Relaxed structures: P41212 MgAs4(100) on P63mc ZnO(10-10)

1 cell of MgAs4(100) on 5 of ZnO(10-10), with [010] along [0001]; the film is strained by +2.0% and −3.7% in the plane and +1.1% along its normal. The learned potential PET-MAD placed the film on the substrate, for up to three pairs of terminations. DFT then relaxed up to 6 Å on each side of the interface, with the rest of the substrate held and the rest of the film rigid, and the same atoms of each slab alone.

The interface (72 As, 18 Mg, 80 O and 80 Zn atoms), relaxed in r2SCAN+rVV10:
250
Lattice="0 5.2019 0 -16.1602 0 0 0 0 60.48" pbc="T T F"
O -14.547 3.217 7.038
O -11.315 3.217 7.038
O -8.083 3.217 7.038
O -4.851 3.217 7.038
O -1.619 3.217 7.038
Zn -14.551 5.027 7.361
Zn -11.319 5.027 7.361
Zn -8.087 5.027 7.361
Zn -4.855 5.027 7.361
Zn -1.623 5.027 7.361
Zn -12.931 2.608 7.839
Zn -9.699 2.608 7.839
Zn -6.467 2.608 7.839
Zn -3.235 2.608 7.839
Zn -0.003 2.608 7.839
O -12.935 0.644 7.966
O -9.703 0.644 7.966
O -6.471 0.644 7.966
O -3.239 0.644 7.966
O -0.007 0.644 7.966
O -12.929 3.235 9.796
O -9.697 3.235 9.796
O -6.465 3.235 9.796
O -3.233 3.235 9.796
O -0.001 3.235 9.796
Zn -12.93 5.194 9.868
Zn -9.698 5.194 9.868
Zn -6.465 5.194 9.868
Zn -3.233 5.194 9.868
Zn -0.002 5.194 9.868
O -14.545 0.644 10.745
O -11.313 0.644 10.745
O -8.081 0.644 10.745
O -4.849 0.644 10.745
O -1.617 0.644 10.745
Zn -14.545 2.624 10.713
Zn -11.313 2.624 10.713
Zn -8.081 2.624 10.713
Zn -4.849 2.624 10.713
Zn -1.617 2.624 10.713
Zn -14.544 0.002 12.599
Zn -11.312 0.002 12.599
Zn -8.08 0.002 12.599
Zn -4.848 0.002 12.599
Zn -1.616 0.002 12.599
O -14.544 3.228 12.599
O -11.312 3.228 12.599
O -8.08 3.228 12.599
O -4.848 3.228 12.599
O -1.616 3.228 12.599
O -12.928 0.627 13.532
O -9.696 0.627 13.532
O -6.464 0.627 13.532
O -3.232 0.627 13.532
O 0 0.627 13.532
Zn -12.928 2.603 13.532
Zn -9.696 2.603 13.532
Zn -6.464 2.603 13.532
Zn -3.232 2.603 13.532
Zn 0 2.603 13.532
Zn -12.928 0.002 15.398
Zn -9.696 0.002 15.398
Zn -6.464 0.002 15.398
Zn -3.232 0.002 15.398
Zn 0 0.002 15.398
O -12.928 3.228 15.398
O -9.696 3.228 15.398
O -6.464 3.228 15.398
O -3.232 3.228 15.398
O 0 3.228 15.398
O -14.544 0.627 16.331
O -11.312 0.627 16.331
O -8.08 0.627 16.331
O -4.848 0.627 16.331
O -1.616 0.627 16.331
Zn -14.544 2.603 16.331
Zn -11.312 2.603 16.331
Zn -8.08 2.603 16.331
Zn -4.848 2.603 16.331
Zn -1.616 2.603 16.331
Zn -14.544 0.002 18.197
Zn -11.312 0.002 18.197
Zn -8.08 0.002 18.197
Zn -4.848 0.002 18.197
Zn -1.616 0.002 18.197
O -14.544 3.228 18.197
O -11.312 3.228 18.197
O -8.08 3.228 18.197
O -4.848 3.228 18.197
O -1.616 3.228 18.197
O -12.928 0.627 19.13
O -9.696 0.627 19.13
O -6.464 0.627 19.13
O -3.232 0.627 19.13
O 0 0.627 19.13
Zn -12.928 2.603 19.13
Zn -9.696 2.603 19.13
Zn -6.464 2.603 19.13
Zn -3.232 2.603 19.13
Zn 0 2.603 19.13
Zn -12.928 0.002 20.996
Zn -9.696 0.002 20.996
Zn -6.464 0.002 20.996
Zn -3.232 0.002 20.996
Zn 0 0.002 20.996
O -12.928 3.228 20.996
O -9.696 3.228 20.996
O -6.464 3.228 20.996
O -3.232 3.228 20.996
O 0 3.228 20.996
O -14.544 0.627 21.929
O -11.312 0.627 21.929
O -8.08 0.627 21.929
O -4.848 0.627 21.929
O -1.616 0.627 21.929
Zn -14.544 2.603 21.929
Zn -11.312 2.603 21.929
Zn -8.08 2.603 21.929
Zn -4.848 2.603 21.929
Zn -1.616 2.603 21.929
Zn -8.018 0.002 23.806
Zn -4.893 0.012 23.839
O -14.595 3.212 23.793
O -11.254 3.235 23.756
O -8.004 3.23 23.785
O -4.878 3.221 23.842
O -1.695 3.216 23.788
Zn -14.588 5.185 23.769
Zn -11.227 5.199 23.782
Zn -1.688 5.185 23.779
O -12.912 0.623 24.525
Zn -12.904 2.571 24.584
Zn -9.648 2.586 24.646
O -9.626 0.623 24.739
O -0.066 0.601 24.663
Zn -0.067 2.561 24.669
O -3.253 0.61 24.799
Zn -6.477 2.595 24.828
Zn -3.26 2.59 24.771
O -6.476 0.61 24.882
O -12.844 3.222 26.405
Zn -12.945 5.188 26.366
O -0.167 3.197 26.529
O -9.592 3.257 26.464
Zn -16.127 5.149 26.516
Zn -9.624 0.015 26.628
O -3.27 3.207 26.687
Zn -3.304 5.191 26.671
O -6.535 3.204 26.773
Zn -6.515 5.198 26.835
O -14.524 0.649 27.207
Zn -14.587 2.526 27.233
O -11.338 0.689 27.282
Zn -4.888 2.45 27.448
Zn -11.27 2.647 27.406
O -4.853 0.592 27.589
O -1.53 0.652 27.642
Zn -8.189 2.521 27.58
Zn -1.661 2.654 27.67
O -8.131 0.597 27.866
Mg -11.771 0.004 29.019
As -13.983 3.726 29.144
As -1.56 4.829 29.248
As -10.017 3.362 29.458
Mg -8.455 0.423 29.934
As -13.141 1.787 30.266
As -15.717 4.293 30.623
As -2.477 1.298 30.7
As -6.46 1.885 31.104
As -11.37 2.92 31.472
As -3.796 4.718 31.762
As -14.632 0.836 31.885
As -10.326 0.915 32.198
As -7.759 3.525 32.356
Mg -0.578 2.274 32.562
As -5.269 1.006 33.05
Mg -12.507 4.872 33.27
As -2.512 3.754 33.627
As -9.109 2.126 33.925
As -14.55 3.277 34.102
As -6.457 4.4 34.199
As -1.159 0.317 34.613
As -10.504 3.954 34.744
As -13.262 1.526 35.195
Mg -4.423 2.789 35.294
Mg -8.455 0.187 35.866
As -15.786 4.129 35.977
As -2.412 1.347 36.426
As -11.734 2.911 36.564
As -6.427 1.742 36.824
As -14.523 0.677 37.075
As -3.65 4.696 37.342
As -10.464 1.062 37.476
As -7.708 3.488 37.92
Mg -0.384 2.223 38.029
Mg -12.514 4.829 38.599
As -5.184 0.884 38.709
As -2.397 3.667 39.153
As -9.233 2.104 39.296
As -14.537 3.275 39.554
As -6.449 4.336 39.806
As -1.159 0.317 40.074
As -10.504 3.954 40.205
As -13.262 1.526 40.656
Mg -4.423 2.789 40.755
Mg -8.455 0.187 41.327
As -15.786 4.129 41.438
As -2.412 1.347 41.887
As -11.734 2.911 42.026
As -6.427 1.742 42.285
As -14.523 0.677 42.536
As -3.65 4.696 42.803
As -10.464 1.062 42.937
As -7.708 3.488 43.381
Mg -0.384 2.223 43.49
Mg -12.514 4.829 44.06
As -5.184 0.884 44.171
As -2.397 3.667 44.614
As -9.233 2.104 44.758
As -14.537 3.275 45.015
As -6.449 4.336 45.267
As -1.159 0.317 45.535
As -10.504 3.954 45.666
As -13.262 1.526 46.117
Mg -4.423 2.789 46.216
Mg -8.455 0.187 46.788
As -15.786 4.129 46.899
As -2.412 1.347 47.348
As -11.734 2.911 47.487
As -6.427 1.742 47.746
As -14.503 0.654 47.98
As -3.664 4.683 48.148
As -10.465 1.086 48.441
Mg -0.352 2.167 48.923
As -7.681 3.492 48.912
As -5.182 0.786 49.581
Mg -12.515 4.871 49.588
As -2.334 3.667 49.857
As -9.213 2.098 50.263
As -14.553 3.273 50.386
As -6.432 4.343 50.816
As -1.395 0.408 50.947
Mg -4.262 2.704 51.306
As -10.537 3.928 51.275
As -13.29 1.556 51.64
As -15.871 4.244 52.167
As -2.885 0.988 52.799
As -11.773 2.861 52.941
Mg -0.617 2.035 53.315
As -14.554 0.57 53.486

The strained slab of P41212 MgAs4(100) alone (72 As and 18 Mg atoms), relaxed in r2SCAN+rVV10:
90
Lattice="0 5.2019 0 -16.1602 0 0 0 0 38.4" pbc="T T F"
As -14.415 3.362 6.7
Mg -12.152 4.782 6.877
As -10.009 3.505 7.39
As -0.687 0.879 7.946
As -13.132 1.752 7.99
As -15.643 4.083 8.677
Mg -8.651 0.039 8.891
As -2.664 1.335 9.012
As -11.457 3.029 9.293
As -6.486 1.662 9.402
As -14.454 0.725 9.772
As -3.761 4.599 9.997
As -10.581 1.042 10.358
As -7.717 3.34 10.644
Mg -0.402 2.215 10.717
As -5.26 0.844 11.333
Mg -12.522 4.763 11.374
As -2.427 3.641 11.793
As -9.249 2.045 12.083
As -14.552 3.229 12.256
As -6.462 4.27 12.488
As -1.163 0.277 12.774
As -10.508 3.914 12.905
As -13.266 1.486 13.356
Mg -4.427 2.749 13.455
Mg -8.459 0.147 14.027
As -15.79 4.089 14.138
As -2.416 1.307 14.587
As -11.738 2.871 14.725
As -6.431 1.702 14.985
As -14.527 0.637 15.236
As -3.654 4.656 15.503
As -10.468 1.022 15.637
As -7.712 3.448 16.081
Mg -0.388 2.183 16.19
Mg -12.518 4.789 16.76
As -5.188 0.844 16.87
As -2.401 3.627 17.314
As -9.237 2.064 17.457
As -14.541 3.235 17.715
As -6.453 4.296 17.967
As -1.163 0.277 18.235
As -10.508 3.914 18.366
As -13.266 1.486 18.817
Mg -4.427 2.749 18.916
Mg -8.459 0.147 19.488
As -15.79 4.089 19.599
As -2.416 1.307 20.048
As -11.738 2.871 20.187
As -6.431 1.702 20.446
As -14.527 0.637 20.697
As -3.654 4.656 20.964
As -10.468 1.022 21.098
As -7.712 3.448 21.542
Mg -0.388 2.183 21.651
Mg -12.518 4.789 22.221
As -5.188 0.844 22.332
As -2.401 3.627 22.776
As -9.237 2.064 22.919
As -14.541 3.235 23.176
As -6.453 4.296 23.428
As -1.163 0.277 23.696
As -10.508 3.914 23.828
As -13.266 1.486 24.278
Mg -4.427 2.749 24.378
Mg -8.459 0.147 24.949
As -15.79 4.089 25.06
As -2.416 1.307 25.509
As -11.738 2.871 25.648
As -6.431 1.702 25.907
As -14.507 0.614 26.141
As -3.668 4.643 26.309
As -10.469 1.046 26.602
Mg -0.356 2.127 27.084
As -7.685 3.452 27.073
As -5.186 0.746 27.743
Mg -12.519 4.831 27.749
As -2.338 3.627 28.018
As -9.217 2.058 28.424
As -14.557 3.233 28.547
As -6.436 4.303 28.977
As -1.399 0.368 29.108
As -10.541 3.888 29.436
Mg -4.266 2.664 29.467
As -13.294 1.516 29.801
As -15.875 4.204 30.328
As -2.889 0.948 30.96
As -11.777 2.821 31.102
Mg -0.621 1.995 31.476
As -14.558 0.53 31.647

The interface (72 As, 18 Mg, 80 O and 80 Zn atoms), relaxed in r2SCAN+rVV10:
250
Lattice="0 5.2019 0 -16.1602 0 0 0 0 61.44" pbc="T T F"
O -14.547 3.217 6.692
O -11.315 3.217 6.692
O -8.083 3.217 6.692
O -4.851 3.217 6.692
O -1.619 3.217 6.692
Zn -14.551 5.027 7.016
Zn -11.319 5.027 7.016
Zn -8.087 5.027 7.016
Zn -4.855 5.027 7.016
Zn -1.623 5.027 7.016
Zn -12.931 2.608 7.494
Zn -9.699 2.608 7.494
Zn -6.467 2.608 7.494
Zn -3.235 2.608 7.494
Zn -0.003 2.608 7.494
O -12.935 0.644 7.621
O -9.703 0.644 7.621
O -6.471 0.644 7.621
O -3.239 0.644 7.621
O -0.007 0.644 7.621
O -12.929 3.235 9.451
O -9.697 3.235 9.451
O -6.465 3.235 9.451
O -3.233 3.235 9.451
O -0.001 3.235 9.451
Zn -12.93 5.194 9.523
Zn -9.698 5.194 9.523
Zn -6.465 5.194 9.523
Zn -3.233 5.194 9.523
Zn -0.002 5.194 9.523
O -14.545 0.644 10.4
O -11.313 0.644 10.4
O -8.081 0.644 10.4
O -4.849 0.644 10.4
O -1.617 0.644 10.4
Zn -14.545 2.624 10.368
Zn -11.313 2.624 10.368
Zn -8.081 2.624 10.368
Zn -4.849 2.624 10.368
Zn -1.617 2.624 10.368
Zn -14.544 0.002 12.254
Zn -11.312 0.002 12.254
Zn -8.08 0.002 12.254
Zn -4.848 0.002 12.254
Zn -1.616 0.002 12.254
O -14.544 3.228 12.254
O -11.312 3.228 12.254
O -8.08 3.228 12.254
O -4.848 3.228 12.254
O -1.616 3.228 12.254
O -12.928 0.627 13.187
O -9.696 0.627 13.187
O -6.464 0.627 13.187
O -3.232 0.627 13.187
O 0 0.627 13.187
Zn -12.928 2.603 13.187
Zn -9.696 2.603 13.187
Zn -6.464 2.603 13.187
Zn -3.232 2.603 13.187
Zn 0 2.603 13.187
Zn -12.928 0.002 15.053
Zn -9.696 0.002 15.053
Zn -6.464 0.002 15.053
Zn -3.232 0.002 15.053
Zn 0 0.002 15.053
O -12.928 3.228 15.053
O -9.696 3.228 15.053
O -6.464 3.228 15.053
O -3.232 3.228 15.053
O 0 3.228 15.053
O -14.544 0.627 15.986
O -11.312 0.627 15.986
O -8.08 0.627 15.986
O -4.848 0.627 15.986
O -1.616 0.627 15.986
Zn -14.544 2.603 15.986
Zn -11.312 2.603 15.986
Zn -8.08 2.603 15.986
Zn -4.848 2.603 15.986
Zn -1.616 2.603 15.986
Zn -14.544 0.002 17.852
Zn -11.312 0.002 17.852
Zn -8.08 0.002 17.852
Zn -4.848 0.002 17.852
Zn -1.616 0.002 17.852
O -14.544 3.228 17.852
O -11.312 3.228 17.852
O -8.08 3.228 17.852
O -4.848 3.228 17.852
O -1.616 3.228 17.852
O -12.928 0.627 18.785
O -9.696 0.627 18.785
O -6.464 0.627 18.785
O -3.232 0.627 18.785
O 0 0.627 18.785
Zn -12.928 2.603 18.785
Zn -9.696 2.603 18.785
Zn -6.464 2.603 18.785
Zn -3.232 2.603 18.785
Zn 0 2.603 18.785
Zn -12.928 0.002 20.651
Zn -9.696 0.002 20.651
Zn -6.464 0.002 20.651
Zn -3.232 0.002 20.651
Zn 0 0.002 20.651
O -12.928 3.228 20.651
O -9.696 3.228 20.651
O -6.464 3.228 20.651
O -3.232 3.228 20.651
O 0 3.228 20.651
O -14.544 0.627 21.584
O -11.312 0.627 21.584
O -8.08 0.627 21.584
O -4.848 0.627 21.584
O -1.616 0.627 21.584
Zn -14.544 2.603 21.584
Zn -11.312 2.603 21.584
Zn -8.08 2.603 21.584
Zn -4.848 2.603 21.584
Zn -1.616 2.603 21.584
O -8.081 3.232 23.437
O -4.819 3.229 23.44
O -1.602 3.227 23.448
Zn -4.9 5.191 23.415
Zn -1.532 5.19 23.408
Zn -14.554 0.012 23.483
Zn -11.311 0.019 23.482
Zn -8.083 0.01 23.474
O -14.567 3.227 23.461
O -11.312 3.231 23.462
O -3.212 0.663 24.163
Zn -12.939 2.585 24.336
Zn -9.681 2.585 24.348
Zn -6.446 2.567 24.298
O -12.939 0.619 24.406
O -9.69 0.619 24.411
O -6.455 0.607 24.397
Zn -3.215 2.607 24.375
Zn -0.02 2.576 24.386
O -0.011 0.606 24.456
Zn -3.184 5.151 25.898
O -6.424 3.212 26.139
O -12.945 3.209 26.262
O -9.649 3.207 26.271
O -3.186 3.206 26.275
O -0.05 3.203 26.276
Zn -6.386 5.173 26.334
Zn -12.957 5.191 26.363
Zn -9.647 5.189 26.37
Zn -0.089 5.183 26.399
Zn -11.294 2.41 26.834
Zn -14.573 2.414 26.89
Zn -7.992 2.416 26.891
O -4.657 0.564 27.046
O -11.306 0.583 27.129
Zn -4.869 2.501 27.134
O -14.603 0.58 27.172
O -8.003 0.578 27.172
O -1.808 0.577 27.192
Zn -1.597 2.499 27.259
Mg -3.338 5.128 28.453
As -5.399 3.411 29.315
As -1.328 3.696 29.551
As -4.078 1.678 30.259
As -15.922 0.186 30.422
Mg -7.108 4.117 31.164
As -2.335 2.823 31.531
As -14.539 4.012 31.943
As -5.102 0.421 32.026
As -9.279 0.089 32.189
As -0.965 1.018 32.406
As -13.293 0.568 32.766
As -6.394 2.196 32.949
As -10.484 3.41 33.233
Mg -3.047 4.731 33.493
As -8.01 0.787 34.147
Mg -15.27 2.107 34.053
As -12.003 4.801 34.632
As -5.11 3.287 34.664
As -1.107 3.643 34.993
As -9.243 2.617 35.182
As -3.892 1.393 35.502
As -13.237 2.958 35.634
As -15.995 0.184 36.084
Mg -7.156 4.123 36.184
Mg -11.188 1.524 36.755
As -2.358 2.783 36.867
As -5.145 0.363 37.316
As -14.467 4.001 37.454
As -9.16 5.17 37.714
As -1.096 1.033 37.965
As -6.383 2.216 38.232
As -13.197 0.648 38.366
As -10.441 3.424 38.81
Mg -3.117 4.689 38.919
Mg -15.247 2.083 39.489
As -7.917 0.826 39.599
As -5.13 3.245 40.043
As -11.967 4.808 40.186
As -1.11 3.637 40.444
As -9.182 2.576 40.696
As -3.892 1.393 40.964
As -13.237 2.958 41.095
As -15.995 0.184 41.546
Mg -7.156 4.123 41.645
Mg -11.188 1.524 42.217
As -2.358 2.783 42.328
As -5.145 0.363 42.777
As -14.467 4.001 42.916
As -9.16 5.17 43.175
As -1.096 1.033 43.426
As -6.383 2.216 43.693
As -13.197 0.648 43.827
As -10.441 3.424 44.271
Mg -3.117 4.689 44.38
Mg -15.247 2.083 44.95
As -7.917 0.826 45.06
As -5.13 3.245 45.504
As -11.967 4.808 45.647
As -1.11 3.637 45.905
As -9.182 2.576 46.157
As -3.892 1.393 46.425
As -13.237 2.958 46.556
As -15.995 0.184 47.007
Mg -7.156 4.123 47.106
Mg -11.188 1.524 47.678
As -2.358 2.783 47.789
As -5.145 0.363 48.238
As -14.467 4.001 48.377
As -9.16 5.17 48.636
As -1.099 1.037 48.869
As -13.243 0.685 49.205
As -6.372 2.225 49.198
As -10.396 3.36 49.691
Mg -3.087 4.705 49.847
Mg -15.314 2.119 50.394
As -7.902 0.79 50.564
As -11.974 4.763 50.913
As -5.096 3.18 51.025
As -1.091 3.688 51.396
As -9.164 2.593 51.633
As -3.757 1.397 51.721
As -13.263 3.01 51.866
As -15.953 0.249 52.415
Mg -11.361 1.432 52.72
As -2.388 2.748 53.226
As -14.201 4.24 53.725
As -1.095 0.982 54.324
As -12.696 0.523 54.818
Mg -14.855 1.947 54.779

The strained slab of P41212 MgAs4(100) alone (72 As and 18 Mg atoms), relaxed in r2SCAN+rVV10:
90
Lattice="0 5.2019 0 -16.1602 0 0 0 0 40.32" pbc="T T F"
As -5.624 3.106 7.193
Mg -3.491 4.571 7.264
As -1.076 3.616 7.776
As -4.115 1.655 8.339
As -15.98 0.266 8.829
Mg -6.98 4.067 9.276
As -2.382 2.888 9.663
As -5.075 0.438 10.2
As -9.198 0.04 10.394
As -14.696 4.247 10.555
As -1.083 1.111 10.723
As -13.082 0.623 10.979
As -6.378 2.197 11.145
As -10.429 3.405 11.472
Mg -3.062 4.735 11.711
Mg -15.277 2.079 12.289
As -7.962 0.769 12.355
As -5.101 3.28 12.872
As -11.922 4.795 12.907
As -1.094 3.654 13.221
As -9.195 2.588 13.413
As -3.873 1.396 13.726
As -13.218 2.961 13.857
As -15.977 0.186 14.308
Mg -7.138 4.125 14.407
Mg -11.17 1.526 14.979
As -2.34 2.785 15.09
As -5.127 0.365 15.539
As -14.448 4.003 15.678
As -9.142 5.173 15.937
As -1.077 1.036 16.189
As -6.365 2.218 16.455
As -13.178 0.65 16.589
As -10.422 3.426 17.033
Mg -3.099 4.691 17.142
Mg -15.229 2.085 17.712
As -7.899 0.828 17.823
As -5.112 3.247 18.267
As -11.948 4.81 18.41
As -1.092 3.639 18.667
As -9.164 2.578 18.919
As -3.873 1.396 19.187
As -13.218 2.961 19.319
As -15.977 0.186 19.769
Mg -7.138 4.125 19.869
Mg -11.17 1.526 20.44
As -2.34 2.785 20.552
As -5.127 0.365 21
As -14.448 4.003 21.139
As -9.142 5.173 21.398
As -1.077 1.036 21.65
As -6.365 2.218 21.916
As -13.178 0.65 22.051
As -10.422 3.426 22.494
Mg -3.099 4.691 22.603
Mg -15.229 2.085 23.174
As -7.899 0.828 23.284
As -5.112 3.247 23.728
As -11.948 4.81 23.871
As -1.092 3.639 24.129
As -9.164 2.578 24.38
As -3.873 1.396 24.649
As -13.218 2.961 24.78
As -15.977 0.186 25.23
Mg -7.138 4.125 25.33
Mg -11.17 1.526 25.901
As -2.34 2.785 26.013
As -5.127 0.365 26.462
As -14.448 4.003 26.6
As -9.142 5.173 26.86
As -1.08 1.039 27.093
As -13.225 0.687 27.428
As -6.354 2.227 27.422
As -10.377 3.362 27.915
Mg -3.069 4.707 28.071
Mg -15.295 2.121 28.618
As -7.884 0.792 28.787
As -11.956 4.765 29.137
As -5.077 3.182 29.249
As -1.073 3.69 29.62
As -3.739 1.4 29.945
As -9.146 2.596 29.856
As -13.245 3.012 30.09
As -15.934 0.252 30.638
Mg -11.342 1.434 30.944
As -2.369 2.751 31.45
As -14.183 4.242 31.948
As -1.077 0.984 32.548
As -12.677 0.525 33.042
Mg -14.836 1.95 33.003
